Relaxed structures: Pm-3m ScRh3(110) on F-43m BeS(110)

3 cells of ScRh3(110) on 4 of BeS(110), with [1-11] along [1-10]; the film is strained by +2.1% and +2.1% in the plane and −1.2% along its normal. The learned potential PET-MAD placed the film on the substrate, for up to three pairs of terminations. DFT then relaxed up to 6 Å on each side of the interface, with the rest of the substrate held and the rest of the film rigid, and the same atoms of each slab alone.

The interface (44 Be, 45 Rh, 44 S and 15 Sc atoms), relaxed in r2SCAN+rVV10:
148
Lattice="6.8798 0 0 0 9.7294 0 0 0 44.8" pbc="T T F"
S 1.717 3.59 6.977
S 5.157 3.59 6.977
S 1.717 8.455 6.977
S 5.157 8.455 6.977
Be 3.438 4.526 7.468
Be 6.877 4.526 7.468
Be 3.438 9.39 7.468
Be 6.877 9.39 7.468
Be 1.722 2.434 8.727
Be 5.162 2.434 8.727
Be 1.722 7.299 8.727
Be 5.162 7.299 8.727
S 0.002 1.22 8.785
S 3.441 1.22 8.785
S 0.002 6.085 8.785
S 3.441 6.085 8.785
S 1.72 3.641 10.483
S 5.16 3.641 10.483
Be 0.001 4.861 10.514
Be 3.441 4.861 10.514
S 1.72 8.506 10.483
S 5.16 8.506 10.483
Be 0.001 9.726 10.514
Be 3.441 9.726 10.514
S 0 1.216 12.207
S 3.44 1.216 12.207
Be 1.72 2.432 12.207
Be 5.16 2.432 12.207
S 0 6.081 12.207
S 3.44 6.081 12.207
Be 1.72 7.297 12.207
Be 5.16 7.297 12.207
Be 0 0 13.927
Be 3.44 0 13.927
S 1.72 3.649 13.927
S 5.16 3.649 13.927
Be 0 4.865 13.927
Be 3.44 4.865 13.927
S 1.72 8.513 13.927
S 5.16 8.513 13.927
S 0 1.216 15.646
S 3.44 1.216 15.646
Be 1.72 2.432 15.646
Be 5.16 2.432 15.646
S 0 6.081 15.646
S 3.44 6.081 15.646
Be 1.72 7.297 15.646
Be 5.16 7.297 15.646
Be 0 0 17.366
Be 3.44 0 17.366
S 1.72 3.649 17.366
S 5.16 3.649 17.366
Be 0 4.865 17.366
Be 3.44 4.865 17.366
S 1.72 8.513 17.366
S 5.16 8.513 17.366
S 0 1.216 19.086
S 3.44 1.216 19.086
Be 1.72 2.432 19.086
Be 5.16 2.432 19.086
S 0 6.081 19.086
S 3.44 6.081 19.086
Be 1.72 7.297 19.086
Be 5.16 7.297 19.086
S 1.73 3.654 20.845
S 5.155 3.667 20.771
Be 0.004 4.86 20.8
Be 3.44 4.873 20.842
S 1.722 8.507 20.773
S 5.161 8.528 20.792
Be 0.015 9.714 20.778
Be 3.433 9.728 20.804
Be 5.184 2.392 22.4
S 0.029 1.212 22.456
S 3.464 1.23 22.529
S 6.867 6.066 22.509
Be 1.695 7.281 22.46
Be 5.173 7.307 22.481
Be 1.733 2.454 22.587
S 3.445 6.124 22.585
S 1.778 8.528 24.128
S 5.37 3.394 24.169
Be 3.442 9.711 24.178
Be 6.639 0.354 24.332
Be 6.594 5.034 24.334
S 5.275 8.453 24.285
S 1.782 3.387 24.532
Be 3.546 5.813 24.688
Rh 3.742 3.723 25.74
Rh 1.37 5.27 25.846
Rh 5.737 6.613 25.801
Rh 3.391 8.07 25.793
Rh 1.343 0.133 25.946
Rh 5.839 1.939 25.88
Sc 1.359 2.721 26.998
Sc 5.838 9.069 27.034
Rh 3.662 1.053 27.06
Rh 5.977 4.335 27.149
Rh 1.252 7.502 27.182
Sc 3.65 5.897 27.348
Rh 1.293 0.316 28.515
Rh 5.956 1.791 28.5
Rh 3.62 3.444 28.468
Rh 1.337 5.072 28.545
Rh 5.911 6.715 28.541
Rh 3.633 8.374 28.492
Sc 3.632 1.043 29.804
Rh 1.341 2.66 29.824
Sc 5.906 4.254 29.824
Sc 1.338 7.554 29.82
Rh 5.905 9.149 29.825
Rh 3.619 5.901 29.933
Rh 1.331 0.229 31.202
Rh 5.918 1.849 31.201
Rh 3.624 3.472 31.202
Rh 1.331 5.092 31.201
Rh 5.917 6.715 31.202
Rh 3.625 8.335 31.201
Rh 3.624 1.039 32.56
Sc 1.331 2.66 32.56
Rh 5.917 4.282 32.56
Sc 3.624 5.903 32.56
Rh 1.331 7.525 32.56
Sc 5.917 9.146 32.56
Rh 1.328 0.23 33.92
Rh 5.919 1.847 33.922
Rh 3.621 3.473 33.92
Rh 1.333 5.09 33.922
Rh 5.914 6.716 33.92
Rh 3.626 8.333 33.922
Sc 3.62 1.041 35.225
Sc 5.913 4.285 35.225
Sc 1.326 7.528 35.225
Rh 1.329 2.66 35.289
Rh 3.622 5.903 35.289
Rh 5.915 9.146 35.289
Rh 1.34 0.222 36.634
Rh 5.904 1.857 36.636
Rh 3.633 3.465 36.634
Rh 1.318 5.101 36.636
Rh 5.926 6.708 36.634
Rh 3.611 8.344 36.636
Rh 3.625 1.036 37.814
Rh 5.918 4.279 37.814
Rh 1.332 7.522 37.814
Sc 1.333 2.66 37.852
Sc 3.626 5.904 37.852
Sc 5.919 9.147 37.852

The strained slab of Pm-3m ScRh3(110) alone (45 Rh and 15 Sc atoms), relaxed in r2SCAN+rVV10:
60
Lattice="6.8798 0 0 0 9.7294 0 0 0 25.6" pbc="T T F"
Rh 1.364 0.249 6.854
Rh 5.909 1.911 6.854
Rh 3.656 3.493 6.854
Rh 1.322 5.153 6.854
Rh 5.949 6.735 6.855
Rh 3.617 8.396 6.854
Rh 3.636 1.079 7.977
Sc 1.343 2.702 8.048
Rh 5.929 4.323 7.978
Sc 3.635 5.945 8.049
Rh 1.342 7.566 7.977
Sc 5.93 9.19 8.048
Rh 1.319 0.291 9.419
Rh 5.954 1.87 9.419
Rh 3.612 3.534 9.419
Rh 1.367 5.112 9.419
Rh 5.905 6.778 9.419
Rh 3.661 8.356 9.419
Sc 3.637 1.08 10.725
Sc 5.93 4.324 10.725
Sc 1.344 7.566 10.724
Rh 1.343 2.701 10.773
Rh 3.637 5.944 10.773
Rh 5.93 9.188 10.773
Rh 1.344 0.27 12.113
Rh 5.931 1.89 12.113
Rh 3.637 3.513 12.113
Rh 1.345 5.133 12.113
Rh 5.931 6.756 12.113
Rh 3.638 8.376 12.113
Rh 3.637 1.079 13.472
Sc 1.344 2.701 13.472
Rh 5.931 4.322 13.472
Sc 3.638 5.944 13.472
Rh 1.344 7.566 13.472
Sc 5.931 9.187 13.472
Rh 1.341 0.271 14.831
Rh 5.932 1.888 14.833
Rh 3.635 3.514 14.831
Rh 1.346 5.131 14.833
Rh 5.928 6.757 14.831
Rh 3.639 8.374 14.833
Sc 3.633 1.082 16.137
Sc 5.926 4.325 16.137
Sc 1.34 7.568 16.137
Rh 1.342 2.701 16.201
Rh 3.635 5.944 16.201
Rh 5.929 9.187 16.201
Rh 1.353 0.263 17.546
Rh 5.918 1.898 17.547
Rh 3.647 3.506 17.546
Rh 1.331 5.141 17.547
Rh 5.94 6.749 17.546
Rh 3.624 8.384 17.547
Rh 3.639 1.076 18.726
Rh 5.932 4.319 18.726
Rh 1.345 7.563 18.726
Sc 1.346 2.701 18.763
Sc 3.639 5.944 18.763
Sc 5.932 9.188 18.763

The interface (44 Be, 45 Rh, 44 S and 15 Sc atoms), relaxed in r2SCAN+rVV10:
148
Lattice="6.8798 0 0 0 9.7294 0 0 0 44.8" pbc="T T F"
S 1.717 3.59 6.863
S 5.157 3.59 6.863
S 1.717 8.455 6.863
S 5.157 8.455 6.863
Be 3.438 4.526 7.354
Be 6.877 4.526 7.354
Be 3.438 9.39 7.354
Be 6.877 9.39 7.354
Be 1.722 2.434 8.613
Be 5.162 2.434 8.613
Be 1.722 7.299 8.613
Be 5.162 7.299 8.613
S 0.002 1.22 8.671
S 3.441 1.22 8.671
S 0.002 6.085 8.671
S 3.441 6.085 8.671
S 1.72 3.641 10.369
S 5.16 3.641 10.369
Be 0.001 4.861 10.4
Be 3.441 4.861 10.4
S 1.72 8.506 10.369
S 5.16 8.506 10.369
Be 0.001 9.726 10.4
Be 3.441 9.726 10.4
S 0 1.216 12.093
S 3.44 1.216 12.093
Be 1.72 2.432 12.093
Be 5.16 2.432 12.093
S 0 6.081 12.093
S 3.44 6.081 12.093
Be 1.72 7.297 12.093
Be 5.16 7.297 12.093
Be 0 0 13.813
Be 3.44 0 13.813
S 1.72 3.649 13.813
S 5.16 3.649 13.813
Be 0 4.865 13.813
Be 3.44 4.865 13.813
S 1.72 8.513 13.813
S 5.16 8.513 13.813
S 0 1.216 15.533
S 3.44 1.216 15.533
Be 1.72 2.432 15.533
Be 5.16 2.432 15.533
S 0 6.081 15.533
S 3.44 6.081 15.533
Be 1.72 7.297 15.533
Be 5.16 7.297 15.533
Be 0 0 17.252
Be 3.44 0 17.252
S 1.72 3.649 17.252
S 5.16 3.649 17.252
Be 0 4.865 17.252
Be 3.44 4.865 17.252
S 1.72 8.513 17.252
S 5.16 8.513 17.252
S 0 1.216 18.972
S 3.44 1.216 18.972
Be 1.72 2.432 18.972
Be 5.16 2.432 18.972
S 0 6.081 18.972
S 3.44 6.081 18.972
Be 1.72 7.297 18.972
Be 5.16 7.297 18.972
Be 0.014 0.019 20.722
Be 3.438 0.021 20.693
S 5.165 3.63 20.702
S 1.718 3.671 20.683
Be 3.454 4.861 20.695
Be 6.868 4.858 20.683
S 1.73 8.521 20.666
S 5.16 8.543 20.675
Be 1.736 7.242 22.31
S 3.415 1.257 22.41
Be 5.189 2.404 22.413
Be 1.72 2.497 22.411
S 3.478 6.059 22.431
S 6.859 6.117 22.37
Be 5.141 7.347 22.382
S 0.053 1.235 22.486
S 1.707 8.352 24.028
S 5.125 8.664 24.041
Be 3.134 0.11 24.154
S 5.272 3.567 24.202
S 1.792 3.716 24.161
Be 3.564 4.779 24.165
Be 6.76 5.153 24.183
Be 0.16 9.727 24.258
Rh 6.713 7.745 25.68
Rh 2.564 1.707 25.832
Rh 5.041 5.35 25.867
Sc 2.518 6.825 26.027
Sc 0.201 3.277 26.113
Sc 4.918 0.276 26.156
Rh 0.38 0.854 27.104
Rh 2.636 4.273 27.164
Rh 2.642 9.167 27.24
Rh 4.808 2.667 27.26
Rh 0.403 5.781 27.327
Rh 4.813 7.455 27.364
Sc 0.316 8.264 28.511
Sc 2.593 1.813 28.585
Rh 0.304 3.34 28.638
Sc 4.881 5 28.58
Rh 2.593 6.642 28.644
Rh 4.927 0.21 28.659
Rh 0.341 0.934 29.935
Rh 2.608 4.189 29.919
Rh 2.572 9.09 29.937
Rh 4.859 2.607 29.956
Rh 0.261 5.847 29.957
Rh 4.919 7.43 29.969
Sc 4.885 0.155 31.302
Rh 2.591 1.777 31.302
Sc 0.298 3.398 31.302
Rh 4.885 5.02 31.302
Sc 2.592 6.641 31.302
Rh 0.298 8.263 31.302
Rh 0.299 0.966 32.661
Rh 4.885 2.588 32.661
Rh 2.592 4.209 32.661
Rh 0.298 5.832 32.661
Rh 4.885 7.452 32.661
Rh 2.591 9.075 32.661
Rh 4.883 0.154 34.01
Sc 2.592 1.781 34.027
Rh 0.297 3.397 34.01
Sc 4.885 5.025 34.027
Rh 2.59 6.64 34.01
Sc 0.298 8.268 34.027
Rh 0.276 0.981 35.361
Rh 4.902 2.575 35.361
Rh 2.57 4.225 35.361
Rh 0.316 5.818 35.361
Rh 4.863 7.468 35.361
Rh 2.609 9.061 35.361
Sc 4.885 0.16 36.746
Sc 0.299 3.403 36.746
Sc 2.592 6.647 36.746
Rh 2.588 1.779 36.778
Rh 4.881 5.022 36.778
Rh 0.295 8.265 36.778
Rh 0.342 0.932 37.936
Rh 4.84 2.619 37.936
Rh 2.635 4.176 37.936
Rh 0.253 5.862 37.936
Rh 4.929 7.419 37.936
Rh 2.546 9.105 37.936

The strained slab of Pm-3m ScRh3(110) alone (45 Rh and 15 Sc atoms), relaxed in r2SCAN+rVV10:
60
Lattice="6.8798 0 0 0 9.7294 0 0 0 25.6" pbc="T T F"
Rh 2.602 1.849 6.843
Rh 4.895 5.092 6.844
Rh 0.309 8.336 6.843
Sc 4.896 0.228 6.856
Sc 0.311 3.47 6.856
Sc 2.602 6.715 6.856
Rh 0.328 1.013 8.063
Rh 4.876 2.686 8.062
Rh 2.621 4.256 8.063
Rh 0.289 5.929 8.062
Rh 4.915 7.499 8.063
Rh 2.583 9.172 8.063
Rh 4.895 0.227 9.399
Rh 0.309 3.471 9.399
Rh 2.602 6.714 9.399
Sc 2.602 1.85 9.451
Sc 4.895 5.093 9.451
Sc 0.309 8.336 9.451
Rh 0.318 1.036 10.769
Rh 4.888 2.661 10.768
Rh 2.611 4.279 10.769
Rh 0.301 5.905 10.768
Rh 4.904 7.523 10.769
Rh 2.595 9.148 10.768
Sc 4.896 0.227 12.13
Rh 2.603 1.849 12.13
Sc 0.31 3.47 12.13
Rh 4.896 5.092 12.13
Sc 2.603 6.713 12.13
Rh 0.31 8.335 12.13
Rh 0.31 1.038 13.489
Rh 4.896 2.661 13.489
Rh 2.604 4.281 13.489
Rh 0.31 5.904 13.489
Rh 4.897 7.524 13.489
Rh 2.603 9.147 13.489
Rh 4.895 0.226 14.838
Rh 0.308 3.469 14.838
Rh 2.602 6.713 14.838
Sc 2.603 1.854 14.855
Sc 4.896 5.097 14.855
Sc 0.31 8.34 14.855
Rh 0.288 1.054 16.189
Rh 4.914 2.647 16.189
Rh 2.581 4.297 16.189
Rh 0.327 5.89 16.189
Rh 4.874 7.54 16.189
Rh 2.62 9.133 16.189
Sc 4.896 0.233 17.574
Rh 2.6 1.851 17.606
Sc 0.31 3.476 17.574
Rh 4.893 5.094 17.606
Sc 2.603 6.719 17.574
Rh 0.306 8.337 17.606
Rh 0.353 1.005 18.764
Rh 4.851 2.691 18.764
Rh 2.647 4.248 18.764
Rh 0.264 5.934 18.764
Rh 4.94 7.491 18.764
Rh 2.558 9.178 18.764
